Relaxed structures: La2AgP2O

In La2AgP2O, every La atom was replaced by Sc, Y or Lu. Each began in the structure of La2AgP2O, and the atoms and the lattice relaxed within its symmetry.

La2AgP2O (C2/m), relaxed in r2SCAN:
{"group": "C2/m", "cell": {"a": 15.311, "b": 4.341, "c": 10.156, "beta": 131.03}, "sites": [["Ag", "4i", 0.0891, 0.5, 0.8777], ["La", "4i", 0.1339, 0, 0.3118], ["La", "4i", 0.1726, 0, 0.7307], ["O", "4i", 0.222, 0.5, 0.3714], ["P", "4i", 0.0461, 0.5, 0.4501], ["P", "4i", 0.1517, 0, 0.0311]]}

La2AgP2O (C2/m), relaxed in r2SCAN+D3(BJ)-ATM:
{"group": "C2/m", "cell": {"a": 15.205, "b": 4.332, "c": 10.122, "beta": 131.04}, "sites": [["Ag", "4i", 0.0892, 0.5, 0.878], ["La", "4i", 0.1335, 0, 0.3112], ["La", "4i", 0.1721, 0, 0.7304], ["O", "4i", 0.2215, 0.5, 0.3706], ["P", "4i", 0.0464, 0.5, 0.4501], ["P", "4i", 0.1517, 0, 0.0311]]}

Sc2AgP2O (C2/m), relaxed in PBEsol:
{"group": "C2/m", "cell": {"a": 13.798, "b": 3.821, "c": 9.639, "beta": 132.39}, "sites": [["Ag", "4i", 0.2452, 0.5, 0.1036], ["O", "4i", 0.1631, 0.5, 0.3734], ["P", "4i", 0.0847, 0, 0.9531], ["P", "4i", 0.1014, 0, 0.5604], ["Sc", "4i", 0.0143, 0.5, 0.6968], ["Sc", "4i", 0.187, 0, 0.3173]]}

Sc2AgP2O (C2/m), relaxed in r2SCAN+D3(BJ)-ATM:
{"group": "C2/m", "cell": {"a": 14.111, "b": 3.842, "c": 9.734, "beta": 133.06}, "sites": [["Ag", "4i", 0.2469, 0.5, 0.104], ["O", "4i", 0.1638, 0.5, 0.3734], ["P", "4i", 0.086, 0, 0.9516], ["P", "4i", 0.0994, 0, 0.5587], ["Sc", "4i", 0.0111, 0.5, 0.6977], ["Sc", "4i", 0.1843, 0, 0.3133]]}

Y2AgP2O (C2/m), relaxed in PBEsol:
{"group": "C2/m", "cell": {"a": 14.425, "b": 4.028, "c": 10.227, "beta": 133.55}, "sites": [["Ag", "4i", 0.2454, 0.5, 0.1046], ["O", "4i", 0.16, 0.5, 0.3741], ["P", "4i", 0.0969, 0, 0.9545], ["P", "4i", 0.1014, 0, 0.5648], ["Y", "4i", 0.0243, 0.5, 0.7015], ["Y", "4i", 0.1852, 0, 0.31]]}

Y2AgP2O (C2/m), relaxed in r2SCAN+D3(BJ)-ATM:
{"group": "C2/m", "cell": {"a": 14.686, "b": 4.05, "c": 10.325, "beta": 133.91}, "sites": [["Ag", "4i", 0.2465, 0.5, 0.1046], ["O", "4i", 0.1604, 0.5, 0.374], ["P", "4i", 0.0962, 0, 0.9532], ["P", "4i", 0.1001, 0, 0.5648], ["Y", "4i", 0.0222, 0.5, 0.7026], ["Y", "4i", 0.1841, 0, 0.3079]]}

Lu2AgP2O (C2/m), relaxed in PBEsol:
{"group": "C2/m", "cell": {"a": 14.247, "b": 3.943, "c": 10.023, "beta": 133.33}, "sites": [["Ag", "4i", 0.2461, 0.5, 0.1034], ["Lu", "4i", 0.0201, 0.5, 0.6993], ["Lu", "4i", 0.1864, 0, 0.3097], ["O", "4i", 0.1614, 0.5, 0.3739], ["P", "4i", 0.091, 0, 0.9511], ["P", "4i", 0.1018, 0, 0.5636]]}

Lu2AgP2O (C2/m), relaxed in r2SCAN+D3(BJ)-ATM:
{"group": "C2/m", "cell": {"a": 14.515, "b": 3.961, "c": 10.117, "beta": 133.81}, "sites": [["Ag", "4i", 0.2477, 0.5, 0.1038], ["Lu", "4i", 0.0175, 0.5, 0.701], ["Lu", "4i", 0.1851, 0, 0.3075], ["O", "4i", 0.162, 0.5, 0.3738], ["P", "4i", 0.0908, 0, 0.9502], ["P", "4i", 0.1003, 0, 0.563]]}

Sc2AgP2O (C2/m), held on the lattice of La2AgP2O, relaxed in r2SCAN:
{"group": "C2/m", "cell": {"a": 15.311, "b": 4.34, "c": 10.154, "beta": 131.02}, "sites": [["Ag", "4i", 0.135, 0.5, 0.8955], ["O", "4i", 0.2294, 0.5, 0.3891], ["P", "4i", 0.039, 0.5, 0.4371], ["P", "4i", 0.1902, 0, 0.101], ["Sc", "4i", 0.173, 0, 0.6884], ["Sc", "4i", 0.1841, 0, 0.3459]]}

Sc2AgP2O (C2/m), held on the lattice of La2AgP2O, relaxed in PBEsol:
{"group": "C2/m", "cell": {"a": 14.954, "b": 4.307, "c": 10.103, "beta": 131.36}, "sites": [["Ag", "4i", 0.138, 0.5, 0.8984], ["O", "4i", 0.2279, 0.5, 0.3866], ["P", "4i", 0.039, 0.5, 0.4355], ["P", "4i", 0.185, 0, 0.0938], ["Sc", "4i", 0.1716, 0, 0.6908], ["Sc", "4i", 0.1846, 0, 0.3469]]}

Sc2AgP2O (C2/m), held on the lattice of La2AgP2O, relaxed in r2SCAN+D3(BJ)-ATM:
{"group": "C2/m", "cell": {"a": 15.201, "b": 4.332, "c": 10.123, "beta": 131.04}, "sites": [["Ag", "4i", 0.1349, 0.5, 0.8946], ["O", "4i", 0.2258, 0.5, 0.3887], ["P", "4i", 0.0401, 0.5, 0.438], ["P", "4i", 0.1855, 0, 0.0997], ["Sc", "4i", 0.1722, 0, 0.3423], ["Sc", "4i", 0.1785, 0, 0.6912]]}
